Relaxed structures from a DFT study of Si on Al's site at the threading mixed (a+c) dislocation in AlN (P63mc)

They can include metastable forms and reference structures, such as a clean host or a free molecule. Learned potentials proposed many of the starting structures, and made any amorphous part.

The defect in the dipole's cell (Al335N336Si, net moment 1 μB), relaxed in r2SCAN:
672
Lattice="18.421 -18.8895 1.8583 18.7425 18.8895 -2.6399 0 0 9.9566" pbc="T T T"
N 13.538 11.791 -1.676
N 22.89 11.66 -1.551
N 16.707 11.738 -1.463
Al 27.483 7.25 -1.42
N 19.829 11.697 -1.426
Al 25.934 9.864 -1.279
N 21.55 14.378 -1.282
N 15.298 14.491 -1.35
N 18.462 14.416 -1.243
Al 26.071 4.579 -1.056
Al 24.436 7.212 -1.088
Al 13.498 9.938 -1.138
Al 15.114 7.2 -0.992
Al 22.874 9.875 -1.005
Al 24.456 12.527 -1.026
N 17.296 17.148 -0.956
N 20.38 17.098 -0.972
Al 18.264 7.212 -0.882
Al 21.371 7.202 -0.913
Al 16.657 9.916 -0.935
Al 19.788 9.895 -0.891
Al 15.141 12.649 -0.921
Al 27.909 2.017 -0.761
Al 16.841 4.514 -0.794
Al 19.965 4.517 -0.768
Al 23.043 4.519 -0.844
Al 18.299 12.599 -0.791
Al 21.403 12.572 -0.824
Al 24.855 1.849 -0.671
Al 34.463 0.994 -0.633
Al 31.289 1.379 -0.581
Al 18.689 1.819 -0.575
Al 21.778 1.819 -0.6
Al 16.952 15.332 -0.595
Al 20.062 15.285 -0.575
Al 29.58 -0.547 -0.509
Al 23.596 -0.877 -0.381
Al 26.678 -0.81 -0.404
N 31.931 4.793 -0.346
Al 18.892 18.01 -0.271
Al 25.442 -3.572 -0.111
Al 9.438 0.452 -0.067
Al 33.389 3.723 -0.107
N 30.33 -4.29 0.014
N 7.093 4.415 -0.009
Al 28.598 -3.42 0.073
Al 6.546 0.779 0.057
Al 3.486 0.868 0.064
Al 27.184 -6.242 0.191
Al 13.18 -3.678 0.231
N 28.944 4.731 0.279
N 8.836 7.102 0.313
Al 5.424 3.538 0.391
Al 30.541 3.893 0.498
N 10.375 4.27 0.487
N 27.425 7.283 0.46
N 10.409 9.924 0.476
Al 30.347 -6.123 0.564
N 8.712 -4.661 0.625
Al 8.618 3.432 0.607
N 25.888 9.897 0.606
Al 11.766 -6.366 0.699
Al 7.193 6.207 0.707
N 11.967 7.115 0.665
N 7.167 -7.269 0.782
N 26.052 4.567 0.823
N 24.411 7.217 0.798
N 13.525 9.934 0.781
N 32.634 -1.611 0.937
Al 29.014 6.445 0.866
N 15.13 7.187 0.921
N 22.847 9.892 0.887
N 24.405 12.569 0.862
Al 10.252 -9.011 0.962
Al 10.267 -3.872 0.988
N 13.683 4.41 0.97
N 23.055 4.504 1.048
N 18.274 7.205 1.022
N 21.369 7.199 0.983
Al 27.465 9.031 1.03
N 16.667 9.918 0.973
N 19.78 9.903 1.008
N 15.162 12.66 0.992
Al 32.24 -3.411 1.115
N 28.019 1.977 1.127
N 16.862 4.492 1.114
N 19.984 4.503 1.133
Al 10.362 6.122 1.052
N 18.287 12.617 1.113
N 21.369 12.598 1.072
Al 8.739 -6.409 1.194
N 5.814 -4.571 1.161
N 24.913 1.812 1.228
Al 11.938 8.968 1.211
N 29.541 -0.838 1.345
N 34.516 1.016 1.267
N 31.462 1.207 1.338
N 12.505 1.612 1.334
N 15.614 1.763 1.318
N 18.715 1.799 1.327
N 21.812 1.799 1.301
Al 25.984 6.356 1.294
N 20.016 15.32 1.326
N 16.923 15.353 1.311
Al 27.642 3.779 1.353
Al 13.559 6.255 1.427
Al 24.407 8.99 1.364
Al 13.539 11.754 1.385
N 7.79 -1.965 1.498
N 20.539 -0.907 1.535
N 23.634 -0.9 1.52
N 26.754 -0.877 1.532
Al 12.164 3.438 1.548
Al 22.934 6.304 1.54
Al 15.083 9.012 1.471
Al 22.907 11.655 1.537
N 4.718 -1.833 1.605
N 11.324 -1.325 1.635
N 14.36 -0.992 1.636
N 17.449 -0.917 1.571
Al 34.247 -0.807 1.615
Al 24.632 3.629 1.636
Al 16.72 6.31 1.603
Al 19.845 6.309 1.636
Al 18.226 9.008 1.587
Al 21.334 8.989 1.553
Al 16.702 11.716 1.607
N 18.851 18.05 1.628
N 22.317 -14.388 1.714
N 19.199 -14.34 1.725
Al 7.375 -3.746 1.723
N 22.337 -3.617 1.737
Al 15.328 3.581 1.722
Al 19.83 11.685 1.653
Al 15.307 14.441 1.717
N 19.246 -3.611 1.756
N 25.436 -3.598 1.796
Al 31.257 -0.576 1.805
N 9.413 0.485 1.796
Al 18.46 3.612 1.779
Al 21.561 3.609 1.753
N 33.364 3.747 1.765
Al 18.45 14.39 1.831
Al 21.539 14.357 1.801
Al 18.825 -17.977 1.948
N 16.149 -14.266 1.875
N 20.928 -11.687 1.873
N 24.078 -11.736 1.936
N 22.548 -9.021 1.938
N 20.941 -6.316 1.878
N 24.063 -6.323 1.921
N 16.178 -3.629 1.863
N 28.455 -3.359 1.938
N 6.556 0.819 1.946
Al 23.403 0.92 1.94
Al 26.556 1.017 1.87
N 17.832 -11.641 1.965
N 19.43 -8.99 1.957
N 17.847 -6.302 1.959
Al 4.385 -3.642 1.978
Al 14.133 0.836 2.013
N 3.507 0.897 1.963
Al 17.207 0.899 1.994
Al 20.299 0.907 1.977
Al 29.788 1.861 2.017
Al 33.044 1.948 2.028
N 16.348 -8.965 2.121
N 25.696 -9.026 2.066
N 27.218 -6.25 2.105
N 13.155 -3.752 2.098
Al 17.283 17.12 2.116
Al 20.357 17.073 2.103
Al 20.722 -15.297 2.214
N 14.778 -11.57 2.223
N 14.781 -6.331 2.178
Al 19.028 -1.8 2.211
Al 22.117 -1.797 2.186
Al 25.206 -1.774 2.198
Si 28.286 -1.654 2.17
Al 11.173 0.524 2.181
Al 17.65 -15.258 2.291
Al 15.955 -1.821 2.284
Al 9.489 -1.494 2.336
Al 6.338 -1.017 2.279
Al 3.233 -0.924 2.336
N 5.448 3.574 2.299
Al 19.366 -12.582 2.447
Al 22.469 -12.618 2.427
N 13.269 -8.953 2.435
Al 20.811 -4.505 2.38
Al 23.914 -4.501 2.404
Al 12.904 -1.962 2.394
N 30.367 3.693 2.355
Al 20.98 -9.904 2.512
Al 19.405 -7.199 2.523
Al 22.504 -7.215 2.498
N 30.424 -6.139 2.499
Al 17.743 -4.502 2.453
Al 27.052 -4.405 2.542
N 8.633 3.438 2.498
Al 16.307 -12.531 2.623
N 11.722 -11.558 2.643
Al 17.897 -9.877 2.611
Al 24.103 -9.931 2.561
Al 25.646 -7.195 2.605
N 11.713 -6.329 2.578
N 7.222 6.226 2.617
Al 16.347 -7.193 2.687
Al 14.721 -4.544 2.65
Al 8.189 1.592 2.653
Al 5.105 1.743 2.658
Al 2.021 1.801 2.661
Al 31.924 4.578 2.734
Al 27.246 -9.946 2.761
N 10.198 -8.975 2.843
N 10.141 -3.649 2.759
N 28.959 6.369 2.75
Al 14.844 -9.833 2.866
Al 28.797 -7.115 2.881
N 27.422 8.992 2.913
Al 13.301 -12.425 3.018
Al 13.296 -7.193 3.001
N 32.219 -3.454 3.005
N 10.418 6.125 2.975
N 8.683 -6.35 3.073
Al 11.702 -4.542 3.095
Al 7.095 4.375 3.053
N 11.974 8.959 3.128
Al 11.785 -9.826 3.248
Al 30.617 -4.393 3.195
N 27.53 3.676 3.232
N 25.93 6.316 3.181
N 13.586 6.242 3.338
N 24.37 8.971 3.253
N 13.55 11.779 3.3
Al 10.259 -7.232 3.441
N 12.144 3.45 3.44
Al 29.093 4.629 3.425
N 22.892 6.281 3.435
Al 8.805 7.087 3.373
N 15.098 9.014 3.382
N 21.314 8.983 3.449
N 22.89 11.66 3.427
N 34.223 -0.771 3.512
N 24.56 3.591 3.527
N 16.715 6.298 3.508
N 19.82 6.293 3.536
N 18.223 9.009 3.491
Al 10.379 9.907 3.536
N 16.71 11.738 3.515
N 7.276 -3.658 3.59
N 15.305 3.562 3.629
Al 10.419 4.295 3.572
Al 27.485 7.244 3.553
N 19.829 11.698 3.553
N 15.31 14.498 3.631
Al 8.831 -4.616 3.743
N 31.286 -0.577 3.672
N 18.425 3.587 3.683
N 21.511 3.578 3.652
Al 11.949 7.122 3.725
Al 25.935 9.862 3.7
N 18.465 14.419 3.736
N 21.551 14.379 3.697
N 18.853 -17.95 3.849
N 23.341 0.878 3.84
N 26.445 0.96 3.763
N 29.59 1.382 3.828
Al 13.503 9.931 3.847
Al 7.214 -7.247 3.881
N 4.318 -3.596 3.87
N 14.106 0.801 3.909
N 17.17 0.865 3.894
N 20.251 0.872 3.878
N 33.031 2.033 3.917
Al 26.076 4.584 3.921
Al 24.437 7.212 3.89
Al 32.649 -1.66 4.013
N 28.245 -1.622 3.95
Al 13.659 4.451 4.032
Al 15.116 7.198 3.987
Al 16.659 9.916 4.045
Al 22.874 9.876 3.973
Al 24.456 12.527 3.953
N 20.381 17.1 4.006
N 17.298 17.156 4.021
N 20.74 -15.269 4.117
N 18.986 -1.834 4.11
N 22.076 -1.832 4.087
N 25.173 -1.799 4.093
N 11.154 0.556 4.057
Al 23.045 4.52 4.133
Al 18.265 7.212 4.097
Al 21.372 7.202 4.066
Al 19.788 9.895 4.087
Al 15.146 12.649 4.063
N 17.656 -15.23 4.188
N 15.913 -1.86 4.18
N 9.43 -1.383 4.24
N 6.28 -0.962 4.182
N 3.18 -0.878 4.236
Al 27.907 2.035 4.199
Al 16.841 4.513 4.185
Al 19.966 4.517 4.21
Al 18.301 12.6 4.189
Al 21.403 12.572 4.154
N 19.365 -12.562 4.344
N 22.482 -12.594 4.33
Al 5.828 -4.592 4.259
N 17.701 -4.532 4.347
N 20.789 -4.528 4.28
N 23.922 -4.518 4.313
N 12.884 -2.018 4.274
Al 31.445 1.199 4.345
Al 24.861 1.854 4.298
N 20.975 -9.895 4.412
N 19.381 -7.208 4.42
N 22.499 -7.219 4.402
Al 29.581 -0.472 4.411
Al 34.492 0.98 4.351
Al 12.505 1.676 4.404
Al 15.597 1.792 4.392
Al 18.69 1.818 4.403
Al 21.781 1.819 4.377
Al 16.958 15.337 4.39
Al 20.064 15.286 4.405
N 16.287 -12.52 4.513
N 17.874 -9.873 4.505
N 24.116 -9.924 4.469
N 25.66 -7.205 4.519
N 14.659 -4.581 4.535
N 27.12 -4.438 4.463
N 8.139 1.656 4.545
Al 17.366 -17.044 4.574
N 16.302 -7.213 4.577
Al 7.737 -2.039 4.597
Al 17.43 -0.894 4.649
Al 20.513 -0.89 4.613
Al 23.596 -0.878 4.6
Al 26.655 -0.779 4.566
N 1.978 1.844 4.561
N 5.064 1.79 4.558
N 31.825 4.646 4.616
N 27.275 -9.955 4.678
Al 4.689 -1.865 4.682
Al 11.293 -1.208 4.731
Al 14.345 -0.951 4.713
Al 18.895 18.012 4.711
Al 19.231 -14.374 4.807
Al 22.336 -14.417 4.787
N 14.796 -9.86 4.754
N 28.835 -7.137 4.798
Al 19.234 -3.596 4.836
Al 22.326 -3.599 4.813
N 13.236 -12.507 4.896
N 13.238 -7.227 4.885
Al 16.176 -3.606 4.949
Al 25.453 -3.559 4.878
Al 9.439 0.453 4.911
Al 33.387 3.698 4.861
Al 16.186 -14.322 4.963
Al 17.857 -11.664 5.049
Al 20.939 -11.701 4.95
Al 24.071 -11.749 5.004
Al 19.436 -8.992 5.038
Al 22.541 -9.018 5.013
Al 17.849 -6.295 5.043
Al 20.932 -6.305 4.956
Al 24.047 -6.307 4.993
N 11.618 -4.625 4.964
N 30.413 -4.315 5.019
Al 6.546 0.779 5.035
Al 3.488 0.869 5.043
N 7.093 4.415 4.969
N 11.737 -9.865 5.13
Al 25.674 -9.027 5.133
Al 28.667 -3.514 5.104
Al 16.366 -8.978 5.212
Al 27.188 -6.25 5.174
Al 13.179 -3.679 5.21
Al 14.812 -11.636 5.325
N 10.202 -7.269 5.32
Al 14.8 -6.317 5.274
N 28.977 4.633 5.29
N 8.835 7.1 5.29
Al 5.424 3.538 5.37
N 27.433 7.255 5.43
Al 13.309 -8.978 5.531
N 10.375 4.269 5.465
N 10.407 9.916 5.452
Al 30.363 -6.164 5.573
N 8.712 -4.661 5.604
Al 8.617 3.432 5.585
N 11.967 7.115 5.643
N 25.894 9.887 5.583
Al 11.783 -11.615 5.745
Al 11.765 -6.366 5.679
Al 30.538 3.838 5.712
Al 7.192 6.206 5.685
N 7.167 -7.269 5.762
N 26.056 4.557 5.802
Al 29.013 6.4 5.839
N 24.416 7.212 5.777
N 13.523 9.939 5.763
N 24.407 12.565 5.84
Al 10.254 -9.012 5.944
N 32.647 -1.597 5.916
N 13.682 4.41 5.949
N 15.13 7.189 5.9
N 22.849 9.891 5.865
Al 10.267 -3.871 5.969
N 23.051 4.506 6.025
Al 10.362 6.122 6.03
N 18.273 7.206 6
N 21.369 7.2 5.961
Al 27.47 9.011 6.005
N 16.666 9.92 5.952
N 19.78 9.904 5.987
N 15.156 12.664 5.969
N 5.814 -4.571 6.14
Al 32.264 -3.409 6.128
N 27.933 1.936 6.075
N 16.861 4.493 6.092
N 19.982 4.504 6.111
N 18.284 12.619 6.091
N 21.369 12.598 6.05
Al 8.74 -6.409 6.173
N 31.408 1.367 6.226
N 24.882 1.818 6.2
Al 11.938 8.968 6.191
N 29.556 -0.592 6.271
N 34.482 1.036 6.257
N 12.505 1.612 6.312
N 15.613 1.762 6.296
N 18.712 1.799 6.305
N 21.802 1.799 6.278
Al 25.986 6.346 6.276
Al 24.409 8.987 6.342
N 20.012 15.32 6.305
N 16.907 15.356 6.293
Al 27.62 3.728 6.355
Al 13.559 6.255 6.405
Al 13.523 11.774 6.364
N 17.323 -16.999 6.474
N 7.79 -1.965 6.476
N 17.447 -0.918 6.55
N 20.534 -0.909 6.514
N 23.617 -0.903 6.5
N 26.678 -0.844 6.458
Al 12.164 3.438 6.526
Al 22.933 6.305 6.519
Al 15.08 9.017 6.45
Al 21.334 8.989 6.531
Al 22.908 11.654 6.516
N 4.719 -1.833 6.583
N 11.323 -1.327 6.613
N 14.358 -0.994 6.615
Al 34.26 -0.796 6.609
Al 24.622 3.63 6.615
Al 16.72 6.312 6.581
Al 19.845 6.31 6.614
Al 18.225 9.01 6.566
Al 16.695 11.721 6.585
Al 19.828 11.687 6.632
N 18.848 18.05 6.608
N 22.316 -14.388 6.692
N 19.195 -14.34 6.704
Al 7.376 -3.746 6.702
N 19.247 -3.614 6.735
N 22.345 -3.619 6.716
Al 15.327 3.581 6.701
Al 21.558 3.61 6.731
N 33.365 3.79 6.735
Al 15.267 14.452 6.694
N 16.177 -3.632 6.842
N 25.474 -3.594 6.78
Al 31.309 -0.531 6.759
N 9.413 0.485 6.774
Al 18.459 3.612 6.757
Al 18.44 14.392 6.809
Al 21.537 14.357 6.78
Al 18.833 -17.979 6.928
N 16.134 -14.276 6.85
N 20.926 -11.687 6.851
N 24.077 -11.737 6.914
N 17.826 -11.647 6.942
N 19.427 -8.992 6.935
N 22.548 -9.021 6.916
N 17.844 -6.307 6.938
N 20.94 -6.317 6.856
N 24.066 -6.323 6.898
N 6.555 0.82 6.925
N 3.505 0.898 6.941
Al 23.385 0.918 6.918
Al 26.482 0.992 6.862
Al 29.542 1.297 6.868
N 25.694 -9.029 7.043
Al 4.386 -3.642 6.957
N 28.651 -3.491 6.98
Al 14.132 0.835 6.992
Al 17.205 0.898 6.972
Al 20.293 0.906 6.956
Al 33.007 2.007 7.042
N 16.339 -8.979 7.101
N 27.217 -6.269 7.08
N 13.154 -3.755 7.077
Al 17.276 17.123 7.099
Al 20.355 17.073 7.082
Al 20.721 -15.297 7.192
N 14.757 -11.612 7.207
N 14.779 -6.337 7.158
Al 19.025 -1.802 7.19
Al 22.111 -1.8 7.166
Al 25.206 -1.762 7.174
Al 28.293 -1.641 7.16
Al 11.173 0.524 7.159
Al 17.647 -15.259 7.268
Al 15.953 -1.822 7.262
Al 9.488 -1.49 7.314
Al 6.337 -1.017 7.258
Al 3.233 -0.923 7.315
N 5.447 3.574 7.277
Al 19.364 -12.583 7.425
Al 22.467 -12.618 7.405
N 13.264 -8.968 7.413
Al 17.743 -4.505 7.431
Al 20.815 -4.507 7.358
Al 23.931 -4.5 7.38
Al 12.903 -1.965 7.373
Al 20.979 -9.904 7.49
Al 24.102 -9.932 7.54
Al 19.404 -7.2 7.502
Al 22.505 -7.213 7.476
N 30.407 -6.149 7.482
Al 27.102 -4.42 7.527
N 8.632 3.437 7.476
N 30.415 3.751 7.489
Al 16.307 -12.541 7.606
N 11.716 -11.593 7.619
Al 17.895 -9.881 7.59
Al 25.645 -7.199 7.587
N 11.714 -6.336 7.557
Al 14.72 -4.548 7.629
Al 8.189 1.593 7.632
Al 5.104 1.743 7.637
Al 2.018 1.802 7.64
N 7.222 6.226 7.595
Al 27.244 -9.949 7.74
Al 16.344 -7.202 7.665
N 10.142 -3.654 7.74
N 28.948 6.39 7.714
Al 14.834 -9.857 7.843
N 10.203 -8.989 7.823
Al 31.962 4.652 7.766
Al 28.794 -7.126 7.864
N 27.419 8.994 7.889
Al 13.279 -12.499 7.974
Al 13.295 -7.205 7.979
N 32.165 -3.453 7.99
Al 7.095 4.374 8.031
N 10.418 6.125 7.953
N 8.685 -6.357 8.051
Al 11.702 -4.548 8.074
Al 30.439 -4.315 8.085
N 11.971 8.96 8.107
Al 11.786 -9.852 8.228
N 27.515 3.654 8.217
N 25.931 6.314 8.163
N 24.37 8.97 8.231
N 13.585 6.242 8.316
Al 10.261 -7.243 8.419
N 12.144 3.45 8.418
Al 29.055 4.651 8.388
N 22.892 6.28 8.413
Al 8.805 7.087 8.351
N 15.095 9.018 8.36
N 21.314 8.982 8.427
N 34.222 -0.761 8.497
N 24.554 3.587 8.507
N 16.714 6.299 8.487
N 19.82 6.293 8.514
N 18.222 9.009 8.469
Al 10.377 9.91 8.515
N 7.277 -3.661 8.567
N 31.291 -0.51 8.624
N 15.305 3.562 8.607
N 21.509 3.578 8.63
Al 10.42 4.295 8.55
Al 8.831 -4.621 8.72
N 29.452 1.205 8.722
N 18.424 3.587 8.661
Al 11.948 7.123 8.703
N 18.844 -17.947 8.83
N 4.318 -3.597 8.849
N 23.334 0.878 8.821
N 26.427 0.942 8.772
Al 7.216 -7.254 8.858
N 14.105 0.802 8.887
N 17.17 0.866 8.872
N 20.249 0.873 8.857
N 32.996 2.062 8.921
N 28.232 -1.708 9.029
Al 32.625 -1.616 9.001
N 11.154 0.556 9.035
Al 13.659 4.452 9.01
N 20.739 -15.269 9.095
N 18.986 -1.833 9.089
N 22.075 -1.833 9.068
N 25.173 -1.799 9.084
N 17.655 -15.225 9.164
Al 5.828 -4.594 9.237
N 15.913 -1.859 9.158
N 9.43 -1.383 9.217
N 6.28 -0.963 9.161
N 3.179 -0.878 9.215
N 19.366 -12.56 9.322
N 22.482 -12.594 9.308
N 17.702 -4.53 9.325
N 20.786 -4.529 9.257
N 23.911 -4.522 9.285
N 12.884 -2.018 9.252
N 20.976 -9.895 9.39
N 24.115 -9.925 9.448
N 19.381 -7.207 9.398
N 22.497 -7.22 9.38
N 27.089 -4.457 9.43
Al 12.505 1.676 9.382
Al 15.596 1.793 9.371
N 16.295 -12.509 9.493
N 17.877 -9.869 9.482
N 25.655 -7.21 9.5
N 14.66 -4.58 9.512
N 8.138 1.656 9.523
N 1.975 1.844 9.539
N 5.063 1.79 9.536
Al 17.354 -17.036 9.557
N 16.304 -7.208 9.553
Al 7.738 -2.041 9.575
Al 17.43 -0.893 9.627
Al 20.513 -0.889 9.591
N 27.273 -9.956 9.657
N 14.802 -9.845 9.726
Al 4.688 -1.866 9.66
Al 11.293 -1.208 9.709
Al 14.345 -0.951 9.691
Al 19.232 -14.372 9.786
Al 22.336 -14.417 9.766
N 13.247 -12.47 9.847
N 28.826 -7.141 9.781
Al 19.233 -3.595 9.813
Al 22.323 -3.601 9.789
Al 16.195 -14.309 9.946
Al 20.94 -11.7 9.929
N 13.239 -7.224 9.863
Al 20.932 -6.305 9.934
N 11.619 -4.625 9.942
Al 16.177 -3.604 9.927
Al 17.863 -11.659 10.03
Al 24.071 -11.749 9.983
Al 19.439 -8.99 10.016
Al 22.541 -9.019 9.991
Al 17.85 -6.292 10.021
Al 24.045 -6.308 9.971
N 11.739 -9.861 10.108
Al 25.673 -9.028 10.111
Al 16.37 -8.971 10.188
Al 14.818 -11.614 10.295
N 10.202 -7.268 10.297
Al 14.801 -6.315 10.251
Al 13.311 -8.975 10.507
Al 11.783 -11.612 10.719
N 17.314 -16.995 11.452
